Relaxed structures: amorphous Ni82B12Mo6

A learned potential made each cell by melting and quenching, and DFT then relaxed it at 0 K.

A cell of the glass, with its volume free (12 B, 6 Mo and 82 Ni atoms), relaxed in r2SCAN:
100
Lattice="10.1106 0 0 0 10.1106 0 0 0 10.1106" pbc="T T T"
Ni 8.449 0.718 0.549
Ni 8.575 3.199 0.632
Ni 6.673 6.91 0.731
Ni 0.329 6.983 0.659
Ni 2.971 9.809 0.689
Ni 0.685 4.527 0.782
Mo 0.651 1.886 0.887
Ni 0.517 9.431 0.9
Ni 3.005 4.051 0.969
Ni 2.641 6.21 1.133
Ni 4.4 7.948 1.132
Ni 3.225 1.87 1.244
B 8.561 6.684 1.271
Ni 8.394 8.688 1.417
Ni 4.896 5.507 1.496
Ni 5.314 0.753 1.683
Ni 5.304 3.216 1.827
Ni 7.288 4.639 2.131
Ni 2.166 8.237 2.217
Ni 7.318 1.986 2.319
Ni 6.216 8.821 2.32
Ni 9.59 5.517 2.519
B 7.611 0.095 2.554
B 5.702 6.933 2.585
Ni 9.527 0.623 2.707
Ni 1.824 0.546 2.83
Mo 1.504 3.304 2.845
Ni 10.098 8.043 2.84
Ni 7.659 6.938 3.026
Ni 9.199 3.178 3.076
Ni 1.624 6.038 3.246
Ni 3.683 4.407 3.29
Ni 3.86 6.938 3.327
Ni 3.955 9.456 3.343
Mo 4.065 1.901 3.529
Ni 6.106 0.424 3.966
Ni 5.857 5.469 3.983
Ni 8.116 8.965 4.123
Ni 6.503 3.018 4.245
Ni 8.206 5.031 4.321
Ni 5.721 8.036 4.481
Ni 8.302 1.156 4.646
Ni 0.526 1.871 4.689
Ni 0.246 9.634 4.725
Mo 9.788 6.927 4.818
Ni 2.142 8.168 4.81
Ni 0.577 4.597 4.928
Ni 2.662 0.577 5.125
Ni 2.554 3.029 5.103
Ni 2.977 5.76 5.23
B 3.952 7.549 5.251
Ni 8.775 3.248 5.487
Ni 4.689 3.992 5.529
Ni 7.408 6.876 5.535
Ni 5.033 1.506 5.751
Ni 6.916 9.694 6.06
Ni 6.936 4.463 6.217
Ni 5.27 6.299 6.219
Ni 4.481 9.243 6.207
B 0.601 8.515 6.305
B 9.584 1.828 6.509
Ni 1.194 6.679 6.696
Ni 7.451 1.789 6.814
Ni 9.102 5.574 6.784
Ni 1.999 4.436 6.935
Ni 8.721 8.099 6.888
B 3.514 0.774 6.964
Ni 1.534 1.709 6.993
B 5.814 2.884 7.002
B 3.773 5.181 7.019
Ni 9.823 0.034 7.097
Ni 2.195 9.294 7.188
Ni 3.721 2.839 7.348
Ni 10.09 3.559 7.349
Ni 3.454 7.214 7.331
Mo 6.209 8.206 7.77
Ni 5.467 0.958 8.017
Ni 5.336 4.528 7.987
Ni 7.14 6.08 8.061
Ni 7.777 3.626 8.351
Ni 7.736 10.078 8.353
Ni 0.356 8.123 8.475
Ni 9.38 1.81 8.735
Ni 0.692 5.564 8.726
Ni 4.178 9.14 8.778
Ni 3.137 1.2 8.878
Ni 3.093 5.243 8.934
Ni 1.12 0.283 9.037
Ni 1.718 3.15 9.094
Ni 4.941 6.704 9.248
B 9.81 3.771 9.293
Ni 8.272 7.868 9.312
B 9.389 9.647 9.339
Mo 2.393 7.749 9.526
Ni 4.497 2.999 9.626
Ni 8.649 5.463 9.844
B 4.737 0.772 9.936
Ni 6.574 1.958 9.976
Ni 6.226 9.4 10.039
Ni 6.384 4.497 10.061

A cell of the glass, with its volume free (12 B, 6 Mo and 82 Ni atoms), relaxed in r2SCAN:
100
Lattice="10.1064 0 0 0 10.1064 0 0 0 10.1064" pbc="T T T"
Ni 8.813 8.218 0.188
Ni 3.977 6.207 0.361
Ni 6.036 7.992 0.373
Ni 6.192 1.721 0.594
Ni 9.578 3.745 0.569
Ni 3.464 3.891 0.834
B 3.959 8.553 0.832
Mo 1.359 2.009 1.134
Ni 0.038 6.492 1.062
Ni 8.718 1.545 1.269
Ni 2.202 7.604 1.294
Mo 0.308 9.771 1.303
Ni 3.868 1.578 1.416
Ni 6.158 5.844 1.399
Ni 1.365 4.689 1.481
B 7.688 7.241 1.479
Ni 7.465 3.595 1.568
Ni 7.556 9.428 1.77
B 4.401 5.194 2.131
Ni 5.228 9.708 2.069
Ni 4.414 7.36 2.393
Ni 2.828 9.755 2.362
Ni 5.168 3.342 2.473
Ni 8.307 5.602 2.478
B 0.983 7.34 2.839
Ni 9.156 7.87 2.797
Ni 6.648 1.453 2.873
Ni 2.703 3.219 2.928
Ni 9.942 3.339 2.876
Ni 2.737 5.713 3.027
B 8.418 2.163 3.187
Ni 6.64 7.595 3.208
Ni 9.001 0.344 3.357
Ni 1.275 1.458 3.566
Ni 5.85 5.294 3.618
Ni 0.315 5.57 3.597
B 6.642 9.689 3.642
Ni 4.31 1.332 3.719
Ni 0.839 9.285 3.656
Ni 7.582 3.723 3.924
Ni 2.598 7.914 3.99
Ni 4.857 8.966 4.281
B 2.874 2.303 4.717
Ni 8.047 8.719 4.722
B 9.326 4.244 4.784
Ni 3.751 4.257 4.816
Ni 4.378 6.649 4.756
Ni 1.283 3.726 4.914
Ni 8.01 5.997 4.882
Ni 2.803 0.082 4.952
Ni 7.407 0.996 5.05
Ni 9.459 2.204 4.972
Ni 5.672 2.824 4.995
Ni 0.213 7.482 4.971
Ni 2.131 6.012 5.33
B 1.589 8.685 5.66
Ni 9.854 9.917 5.769
Ni 5.181 0.465 5.995
Ni 1.489 1.601 6.019
Ni 5.829 5.165 5.968
Mo 6.217 7.581 6.01
Ni 7.865 3.55 6.258
Ni 9.968 5.382 6.282
Ni 3.563 8.46 6.312
B 6.528 1.954 6.518
Ni 3.677 2.454 6.591
Ni 8.736 7.573 6.601
B 4.084 4.4 6.733
Ni 7.254 9.587 6.916
Ni 0.06 3.013 7.177
Ni 1.975 4.508 7.158
Ni 3.875 6.341 7.166
Ni 1.49 7.21 7.223
B 0.205 0.945 7.429
Ni 8.363 1.461 7.354
Ni 1.611 9.588 7.431
Ni 5.762 3.54 7.615
Mo 7.726 5.494 7.582
Ni 3.73 0.285 7.822
Ni 5.328 8.663 7.971
Ni 5.967 1.246 8.233
Ni 9.392 9.352 8.154
Ni 1.911 1.706 8.314
Ni 7.406 7.769 8.501
Ni 9.696 6.854 8.585
Ni 3.749 4.548 8.685
Ni 9.783 4.658 8.655
Ni 5.681 6.154 8.702
Ni 3.324 8.077 9.001
Ni 7.811 3.055 9.141
Ni 9.855 1.524 9.31
Ni 4.023 2.199 9.266
Ni 1.627 3.646 9.424
Ni 1.81 6.019 9.365
Mo 7.633 0.15 9.533
Ni 1.021 8.388 9.503
Ni 4.861 10.027 9.895
Mo 5.739 4.016 10.019
Ni 7.97 5.695 10.034
Ni 2.491 0.06 10.055

A cell of the glass, with its volume free (12 B, 6 Mo and 82 Ni atoms), relaxed in r2SCAN:
100
Lattice="10.098 0 0 0 10.098 0 0 0 10.098" pbc="T T T"
Ni 3.56 1.112 0.245
Ni 6.24 0.435 0.442
Ni 8.795 0.784 0.436
Ni 1.067 1.086 0.406
Ni 7.579 2.782 0.448
Ni 9.78 3.835 0.42
B 3.823 4.379 0.407
Ni 1.502 7.033 0.38
Ni 5.15 2.846 0.534
Ni 0.049 8.93 0.475
B 6.442 8.553 0.733
Ni 7.658 6.849 0.762
Ni 5.86 4.991 0.854
B 3.261 7.646 1.029
Ni 2.034 3.076 1.314
Ni 5.198 7.203 1.347
Ni 4.033 9.369 1.559
Ni 8.178 8.952 1.671
Ni 3.101 5.714 1.789
Ni 9.7 7.054 1.931
Ni 0.743 5.07 2.027
Ni 8.236 4.914 2.14
Ni 1.79 8.626 2.126
Ni 4.955 1.388 2.336
Ni 4.068 3.628 2.445
Ni 10.055 0.336 2.48
Mo 2.395 0.951 2.505
Ni 7.607 1.135 2.473
Ni 6.524 3.262 2.53
Mo 9.611 2.794 2.707
Ni 6.051 9.177 2.692
Mo 5.708 5.592 3.144
Ni 3.92 7.594 3.318
Ni 7.553 7.204 3.358
B 7.876 9.371 3.533
Ni 1.614 6.701 3.56
Ni 1.764 3.635 3.661
Ni 9.685 8.514 3.845
Ni 4.16 9.89 3.946
Mo 9.559 5.76 4.127
Ni 3.536 5.302 4.157
Ni 6.104 1.332 4.41
Ni 0.935 1.412 4.424
Ni 3.49 2.102 4.354
Ni 2.026 8.973 4.415
Ni 7.781 2.992 4.517
Ni 5.296 3.585 4.543
Ni 8.665 0.734 4.604
Ni 7.308 5.207 4.97
Ni 6.633 9.169 5.025
Ni 5.627 7.088 5.142
Ni 9.911 3.593 5.158
B 3.342 3.885 5.514
B 4.497 0.838 5.566
Ni 1.563 5.133 5.62
Ni 3.042 7.057 5.638
Ni 0.655 7.342 5.707
Ni 8.219 7.497 5.672
Ni 2.579 0.563 6.021
Mo 0.296 9.646 5.973
B 7.678 1.674 6.12
Ni 4.355 8.939 6.111
Ni 1.81 2.799 6.161
Ni 4.939 5.132 6.185
Ni 6.367 3.112 6.647
Ni 6.01 0.633 6.72
Ni 9.655 1.696 6.67
Ni 4.101 2.437 6.734
Ni 9.424 5.621 6.697
Ni 8.181 9.735 6.836
Ni 7.007 5.863 7.204
Ni 8.449 3.632 7.356
Ni 6.336 8.289 7.36
Ni 2.117 8.726 7.382
Ni 3.113 4.666 7.463
Ni 4.327 6.988 7.539
Ni 0.697 3.993 7.834
Ni 9.411 7.791 7.767
Mo 1.566 6.385 7.865
Ni 3.893 0.189 8.021
Ni 1.753 1.35 8.146
Ni 7.635 1.327 8.392
Ni 9.985 10.003 8.463
Ni 5.283 4.436 8.575
B 6.073 10.011 8.568
Ni 5.391 1.873 8.659
B 6.887 3.216 8.657
B 7.983 6.841 8.756
Ni 9.664 2.243 8.948
B 0.853 8.253 8.942
Ni 3.284 3.015 9.065
Ni 6.06 6.706 9.191
Ni 7.736 8.892 9.267
Ni 7.718 4.859 9.37
B 1.328 2.873 9.495
Ni 9.728 6.079 9.488
Ni 4.857 8.686 9.463
Ni 3.722 6.252 9.637
Ni 1.853 4.806 9.792
Ni 2.433 9.165 9.761

A cell of the glass, with its volume free (12 B, 6 Mo and 82 Ni atoms), relaxed in r2SCAN:
100
Lattice="10.1113 0 0 0 10.1113 0 0 0 10.1113" pbc="T T T"
Ni 5.112 0.495 0.025
Ni 1.358 7.896 0.089
Ni 8.217 2.76 0.156
Ni 0.203 3.566 0.164
Mo 3.843 8.483 0.164
Ni 8.586 5.261 0.392
Ni 1.938 2.037 0.627
Ni 6.144 7.388 0.562
Ni 2.511 4.33 0.726
Ni 7.452 9.365 0.682
Ni 4.569 5.542 0.766
Mo 4.361 2.781 1.031
B 2.683 6.563 1.025
Ni 1.007 10.007 1.178
Ni 9.009 0.922 1.334
Ni 6.58 4.008 1.346
Ni 0.717 5.815 1.334
Ni 6.671 1.543 1.494
Ni 9.157 7.727 1.464
Ni 3.313 0.464 1.835
B 1.031 3.561 1.899
Ni 5.423 9.386 2.039
Ni 9.078 3.243 2.223
B 7.168 8.108 2.186
Ni 4.302 7.249 2.345
Ni 2.029 8.122 2.382
Ni 6.504 6.08 2.468
Ni 8.756 5.517 2.791
Ni 2.667 5.681 2.801
Ni 0.728 1.72 2.912
Ni 2.75 3.055 2.939
Ni 4.784 4.368 2.93
B 1.75 10.027 3.006
Ni 9.764 9.553 3.101
Ni 7.42 10.086 3.093
Mo 5.058 1.67 3.384
B 8.898 1.274 3.552
Ni 7.121 3.781 3.59
Ni 0.763 4.45 3.608
Ni 0.479 6.842 3.665
Ni 8.337 7.698 3.778
Ni 3.794 9.091 3.8
Ni 6.002 7.9 3.867
Ni 2.707 1.012 4.358
Ni 9.227 2.958 4.592
Ni 4.731 6.086 4.633
Ni 1.219 8.986 4.614
Ni 7.024 5.849 4.805
Ni 5.776 9.892 4.847
Ni 7.103 1.802 4.912
B 3.54 2.798 4.86
Ni 2.865 4.715 4.869
Ni 2.692 7.197 4.865
Ni 5.303 3.71 5.148
Ni 9.282 5.453 5.078
Ni 0.252 0.945 5.191
Ni 8.389 9.845 5.238
Ni 1.52 2.88 5.304
Ni 9.618 7.799 5.797
Ni 4.604 1.437 6.018
Ni 7.691 3.959 6.017
Ni 7.165 7.951 5.994
Ni 2.946 9.407 6.037
Ni 1.116 5.992 6.259
Mo 4.804 7.948 6.331
B 1.435 8.015 6.372
Ni 3.466 3.478 6.812
Ni 10.092 3.852 6.769
Ni 6.639 0.309 6.87
Ni 2.38 1.313 6.924
Ni 8.652 1.725 6.894
Ni 5.814 5.435 6.882
Ni 3.465 5.89 6.857
B 0.514 1.886 7.052
Ni 6.06 2.891 7.249
Ni 8.349 6.05 7.212
Ni 0.605 9.768 7.2
B 1.926 4.732 7.524
Ni 8.466 9.101 7.585
B 6.672 7.097 7.763
Ni 2.663 8.009 7.938
Ni 4.269 9.879 7.919
Ni 0.219 7.554 8.084
B 5.621 1.179 8.272
Ni 8.316 3.792 8.294
Ni 1.646 3.062 8.438
Ni 4.796 6.876 8.644
Ni 0.243 5.251 8.672
Ni 6.246 8.834 8.661
Ni 3.81 2.01 8.777
Ni 4.262 4.375 8.808
Ni 7.558 0.847 9.035
Ni 9.984 1.478 8.979
Mo 2.138 0.096 9.186
Mo 6.539 5.203 9.226
Ni 2.497 6.004 9.178
Ni 8.077 7.352 9.274
Ni 6.071 2.728 9.497
Ni 9.576 9.319 9.628
B 9.854 6.753 9.932

A cell of the glass, with its volume free (12 B, 6 Mo and 82 Ni atoms), relaxed in r2SCAN:
100
Lattice="10.1291 0 0 0 10.1291 0 0 0 10.1291" pbc="T T T"
Ni 8.476 6.026 0.049
Ni 6.26 5.084 0.313
Mo 4.221 8.694 0.438
Ni 6.658 9.446 0.385
Ni 6.048 2.779 0.912
Ni 8.306 3.556 0.918
Ni 2.926 0.819 1.007
Ni 7.964 1.255 0.977
Ni 2.068 3.246 1.054
Ni 0.178 4.748 1.123
Ni 9.062 9.222 1.084
Ni 0.403 1.365 1.164
Ni 0.027 7.153 1.302
Ni 1.498 9.178 1.295
Ni 4.985 6.616 1.509
Ni 7.312 7.445 1.489
Ni 4.174 4.252 1.62
Mo 2.288 6.064 1.631
Ni 5.363 0.787 1.936
Ni 8.324 5.519 2.53
Ni 3.264 7.998 2.594
Ni 5.582 8.667 2.569
B 1.275 2.349 2.728
B 5.355 2.836 2.743
B 10.1 9.767 2.659
Ni 6.163 4.704 2.845
Ni 3.449 2.158 2.856
Ni 7.506 10.023 2.899
Ni 7.427 2.623 3.054
Ni 9.903 3.655 3.091
Ni 1.657 0.509 3.277
Ni 9.454 1.36 3.33
Ni 1.044 8.184 3.319
Ni 0.334 5.946 3.358
Mo 8.755 7.937 3.417
Ni 4.185 5.859 3.548
Mo 2.24 4.253 3.583
Ni 3.904 9.995 3.644
Ni 6.534 6.991 3.888
B 7.681 4.345 4.127
Ni 5.57 1.437 4.194
Ni 4.531 3.675 4.448
Ni 2.24 6.574 4.705
Ni 4.3 7.854 4.726
Ni 1.101 2.319 4.897
Ni 6.072 9.36 4.856
Ni 10.032 9.743 4.886
Ni 8.512 5.901 5.019
Ni 8.971 3.164 5.125
Mo 7.902 0.821 5.175
Ni 2.186 9.108 5.158
Mo 3.371 1.519 5.364
Ni 6.693 3.056 5.413
Ni 0.578 4.837 5.441
Ni 6.241 5.362 5.494
Ni 0.191 7.392 5.474
Ni 8.047 8.404 5.711
Ni 4.093 5.846 6.085
Ni 2.645 3.906 6.165
B 2.974 7.656 6.312
Ni 3.991 9.517 6.534
Ni 5.813 1.064 6.629
Ni 5.761 7.715 6.611
Ni 1.48 0.6 6.888
Ni 4.915 3.478 6.884
Ni 7.975 4.438 6.945
Ni 8.144 2.1 7.124
Ni 0.204 3.1 7.13
B 1.991 2.432 7.247
B 9.345 7.966 7.161
Ni 9.333 10.046 7.246
Ni 2.069 6.079 7.286
Ni 9.853 5.962 7.38
Ni 7.661 6.688 7.423
Ni 1.276 8.372 7.419
Ni 3.678 1.559 7.79
B 3.658 4.87 7.843
Ni 5.582 5.503 7.995
Ni 3.889 7.517 8.101
Ni 7.522 8.861 8.158
B 5.494 2.188 8.304
Ni 5.318 9.422 8.388
Ni 2.026 4.018 8.637
B 7.428 5.256 8.749
Ni 7.04 0.957 8.837
Ni 2.905 9.778 8.847
Ni 6.974 3.343 8.896
Ni 9.327 4.204 8.952
Ni 9.348 1.772 9.14
Ni 9.495 7.883 9.117
Ni 1.691 1.768 9.167
Ni 4.361 3.526 9.335
Ni 0.561 9.871 9.33
Ni 0.889 5.907 9.438
Ni 6.085 7.312 9.423
B 8.658 9.976 9.395
Ni 3.637 5.815 9.723
Ni 2.014 7.786 9.682
Ni 4.848 1.062 9.837
B 0.443 3.125 10.048

A cell of the glass, with its volume free (12 B, 6 Mo and 82 Ni atoms), relaxed in r2SCAN:
100
Lattice="10.1305 0 0 0 10.1305 0 0 0 10.1305" pbc="T T T"
Ni 7.363 0.163 0.145
Ni 0.789 6.774 0.122
Ni 5.129 8.901 0.24
Ni 5.721 6.57 0.296
Ni 9.034 4.06 0.383
Ni 9.227 1.717 0.516
Ni 1.897 4.693 0.485
Ni 8.253 6.389 0.46
Ni 1.246 8.901 0.541
B 3.2 8.875 0.842
Mo 6.593 4.444 0.915
Ni 3.31 6.889 0.974
Ni 2.966 2.596 1.329
B 10.01 5.525 1.271
Ni 1.195 1.012 1.502
Ni 9.385 9.657 1.516
Ni 5.331 2.525 1.633
Ni 4.251 4.696 1.578
Ni 7.267 8.331 1.588
B 7.993 0.679 2.022
Ni 6.024 0.273 2.072
Ni 3.507 0.291 2.157
Ni 7.786 2.641 2.191
Mo 0.392 3.367 2.299
Ni 9.737 7.41 2.264
Ni 8.468 5.068 2.545
Ni 2.271 8.169 2.546
Ni 1.319 5.79 2.578
Ni 6.195 6.28 2.607
Mo 4.703 8.28 2.693
B 7.975 7.071 3.043
Ni 9.623 1.367 3.261
Ni 2.538 3.88 3.349
Ni 3.555 6.136 3.288
B 6.071 1.902 3.37
Ni 6.209 3.965 3.424
Ni 0.609 9.488 3.375
Ni 4.117 2.212 3.692
Ni 1.919 1.417 3.774
Ni 6.804 8.545 3.945
Ni 7.517 0.769 3.978
Ni 5.137 0.08 4.247
Ni 1.175 7.393 4.396
Ni 9.959 5.354 4.48
Ni 8.31 3.287 4.56
Ni 7.48 5.837 4.622
Ni 8.998 7.865 4.627
Ni 2.836 9.407 4.565
Ni 0.637 3.07 4.816
Ni 5.223 6.863 4.775
B 3.259 7.417 4.802
Ni 4.59 4.532 4.971
Ni 2.21 5.421 5.172
Ni 5.842 2.299 5.318
B 6.671 4.108 5.544
Ni 0.614 9.408 5.643
Ni 9.16 1.132 5.758
Mo 2.921 3.027 5.827
Ni 6.814 0.198 6.129
Ni 3.981 0.896 6.073
Ni 4.433 8.608 6.143
B 8.256 6.839 6.21
Ni 6.701 7.983 6.217
B 9.476 3.006 6.343
Ni 8.586 4.863 6.548
Ni 2.226 7.79 6.505
Ni 0.047 6.729 6.553
Ni 6.295 5.684 6.718
Ni 0.777 4.39 6.83
Ni 7.515 2.757 6.891
Mo 3.831 6.029 6.873
Ni 8.79 8.833 6.924
Ni 1.003 1.956 7.17
Ni 5.055 3.688 7.219
B 0.04 0.12 7.299
Ni 2.177 10.006 7.414
Ni 5.854 1.464 7.869
Ni 8.393 0.817 8.13
Ni 3.465 1.863 8.143
Ni 2.669 3.994 8.154
Ni 1.74 6.154 8.199
Ni 7.803 6.912 8.199
Ni 0.655 8.332 8.238
Ni 4.415 9.78 8.164
Ni 5.294 7.391 8.261
Ni 6.724 9.264 8.274
Ni 9.34 3.056 8.409
B 5.533 5.278 8.59
Ni 7.342 4.573 8.686
Ni 9.689 5.483 8.712
Ni 2.985 8.089 9.008
Ni 0.398 0.408 9.192
Ni 3.795 5.636 9.323
Mo 1.322 2.605 9.645
Ni 4.772 3.47 9.568
Ni 8.924 8.572 9.609
Ni 7.135 2.443 9.692
B 6.991 7.988 9.77
Ni 2.777 0.415 9.874
Ni 5.026 1.102 10.02
